Relaxed surfaces of TaNi4Be (P4/nmm)

Miller indices refer to the conventional cell with roughly a = 3.6 Å, c = 10.1 Å. A slab's termination, or an adsorbate's site, needn't be the most stable one. Unless it was free, the lattice is the bulk crystal's, which may come from another functional.

A (113) slab (12 Be, 48 Ni and 12 Ta atoms), relaxed in r2SCAN:
72
Lattice="5.0858 0 0 2.5429 12.6758 0 0 0 25.4499" pbc="T T F"
Ni 1.242 3.672 7.506
Ni 3.844 3.672 7.506
Ni 5.086 5.887 7.522
Be 5.086 1.685 7.631
Ta 2.543 5.894 7.641
Be 2.543 1.787 7.667
Ni 3.861 8.128 7.705
Ni 6.31 8.128 7.705
Ta 2.543 10.346 7.806
Ni 5.086 10.385 7.758
Ni 3.861 12.576 7.901
Ni 6.31 12.576 7.901
Ni 1.275 2.081 9.471
Ni 3.811 2.081 9.471
Ni 2.543 4.297 9.547
Ta 5.086 4.372 9.526
Be 5.086 0.254 9.648
Be 2.543 0.185 9.678
Ni 3.806 6.567 9.713
Ni 6.366 6.567 9.713
Ta 5.086 8.831 9.738
Ni 2.543 8.838 9.799
Ni 3.801 11.037 9.898
Ni 6.371 11.037 9.898
Ni 1.268 0.537 11.498
Ni 3.818 0.537 11.498
Ta 2.543 2.782 11.622
Ni 5.086 2.753 11.556
Ni 1.268 5.023 11.717
Ni 3.818 5.023 11.717
Be 2.543 11.328 11.702
Be 5.086 11.398 11.741
Ta 2.543 7.247 11.838
Ni 5.086 7.315 11.848
Ni 3.815 9.507 11.912
Ni 6.356 9.507 11.912
Ni 3.815 11.686 13.538
Ni 6.356 11.686 13.538
Ni 2.543 1.202 13.602
Ta 5.086 1.27 13.612
Ni 1.275 3.495 13.733
Ni 3.811 3.495 13.733
Be 5.086 9.795 13.709
Be 2.543 9.866 13.748
Ta 5.086 5.735 13.828
Ni 2.543 5.764 13.894
Ni 3.811 7.981 13.952
Ni 6.361 7.981 13.952
Ni 3.801 10.156 15.552
Ni 6.37 10.156 15.552
Ni 1.263 1.951 15.737
Ni 3.823 1.951 15.737
Ni 2.543 12.355 15.651
Ta 5.086 12.362 15.712
Be 2.543 8.264 15.802
Be 5.086 8.332 15.772
Ta 2.543 4.145 15.924
Ni 5.086 4.221 15.903
Ni 3.817 6.437 15.979
Ni 6.354 6.437 15.979
Ni 3.861 8.617 17.549
Ni 6.31 8.617 17.549
Ta 2.543 10.847 17.644
Ni 1.318 0.39 17.745
Ni 3.767 0.39 17.745
Ni 5.086 10.808 17.692
Ta 5.086 2.624 17.809
Be 5.086 6.73 17.783
Be 2.543 6.833 17.819
Ni 2.543 2.63 17.928
Ni 1.301 4.846 17.944
Ni 3.785 4.846 17.944

A (001) slab (4 Be, 16 Ni and 4 Ta atoms), relaxed in r2SCAN with the first 12 atoms held:
24
Lattice="3.5962 0 0 0 3.5962 0 0 0 33.83" pbc="T T F"
Ni 2.697 0.899 12.554
Ni 0.899 2.697 12.554
Ta 2.697 2.697 14.392
Ni 0.899 0.899 14.455
Ni 2.697 0.899 16.257
Ni 0.899 2.697 16.257
Be 0.899 0.899 17.573
Be 2.697 2.697 17.657
Ni 2.697 0.899 18.973
Ni 0.899 2.697 18.973
Ta 0.899 0.899 20.838
Ni 2.697 2.697 20.775
Be 0.899 0.899 7.606
Be 2.697 2.697 7.636
Ni 2.697 0.899 8.818
Ni 0.899 2.697 8.818
Ni 2.697 2.697 10.613
Ta 0.899 0.899 10.749
Ni 2.697 0.899 22.657
Ni 0.899 2.697 22.657
Ta 2.697 2.697 24.513
Ni 0.899 0.899 24.589
Ni 2.697 0.899 26.259
Ni 0.899 2.697 26.259

A (112) slab (10 Be, 40 Ni and 10 Ta atoms), relaxed in r2SCAN with the first 22 atoms held:
60
Lattice="5.0858 0 0 0 11.3289 0 0 0 25.7537" pbc="T T F"
Ni 1.271 6.763 10.877
Ni 3.814 6.763 10.877
Ni 0 4.493 11.16
Ta 2.543 4.549 11.188
Ni 1.271 2.312 11.487
Ni 3.814 2.312 11.487
Be 0 0.49 11.995
Be 2.543 0.565 12.032
Ni 1.271 10.072 12.54
Ni 3.814 10.072 12.54
Ta 0 7.835 12.839
Ni 2.543 7.891 12.867
Ni 1.271 5.621 13.149
Ni 3.814 5.621 13.149
Ni 2.543 3.351 13.432
Ta 0 3.408 13.46
Ni 1.271 1.17 13.759
Ni 3.814 1.17 13.759
Be 2.543 10.677 14.267
Be 0 10.752 14.304
Ni 1.271 8.93 14.812
Ni 3.814 8.93 14.812
Be 0 2.605 7.633
Be 2.543 2.753 7.631
Ni 1.326 0.992 8.074
Ni 3.76 0.992 8.074
Ta 0 10.115 8.349
Ni 2.543 10.157 8.304
Ni 1.319 7.925 8.655
Ni 3.767 7.925 8.655
Ni 2.543 5.69 8.9
Ta 0 5.725 8.968
Ni 1.265 3.502 9.179
Ni 3.821 3.502 9.179
Be 0 1.706 9.735
Be 2.543 1.647 9.768
Ni 1.258 11.201 10.287
Ni 3.828 11.201 10.287
Ta 2.543 9 10.535
Ni 0 9.024 10.578
Ta 2.543 6.702 15.222
Ni 0 6.753 15.172
Ni 1.265 4.487 15.398
Ni 3.82 4.487 15.398
Ni 0 2.207 15.72
Ta 2.543 2.246 15.764
Ni 1.266 0.017 16.007
Ni 3.82 0.017 16.007
Be 2.543 9.55 16.532
Be 0 9.483 16.562
Ni 1.286 7.734 17.137
Ni 3.8 7.734 17.137
Ta 0 5.525 17.328
Ni 2.543 5.523 17.429
Ni 1.314 3.298 17.639
Ni 3.772 3.298 17.639
Ta 0 1.077 17.915
Ni 2.543 1.099 17.987
Ni 1.295 10.232 18.176
Ni 3.791 10.232 18.176

A (100) slab (6 Be, 24 Ni and 6 Ta atoms), relaxed in r2SCAN:
36
Lattice="3.5962 0 0 0 10.1232 0 0 0 23.8905" pbc="T T F"
Be 0.899 5.092 7.406
Ni 0.899 1.869 7.463
Ni 2.697 3.797 7.495
Ta 0.899 8.24 7.486
Ni 2.697 6.42 7.584
Ni 2.697 10.017 7.554
Ta 2.697 1.87 9.149
Ni 0.899 3.74 9.228
Ni 2.697 8.232 9.239
Ni 0.899 10.07 9.249
Be 2.697 5.066 9.285
Ni 0.899 6.45 9.277
Ni 2.697 0.001 11.036
Ni 0.899 1.897 11.018
Ni 2.697 3.698 11.049
Ni 2.697 6.43 11.047
Be 0.899 5.011 11.06
Ta 0.899 8.297 11.089
Ta 2.697 1.827 12.801
Ni 0.899 3.694 12.843
Be 2.697 5.112 12.831
Ni 0.899 6.425 12.842
Ni 2.697 8.226 12.873
Ni 0.899 10.122 12.854
Ni 2.697 0.053 14.641
Ni 2.697 3.673 14.614
Be 0.899 5.057 14.606
Ni 0.899 1.892 14.652
Ni 2.697 6.383 14.663
Ta 0.899 8.254 14.741
Ni 0.899 0.106 16.337
Ni 0.899 3.703 16.306
Ta 2.697 1.883 16.405
Ni 0.899 6.326 16.395
Ni 2.697 8.255 16.427
Be 2.697 5.031 16.485
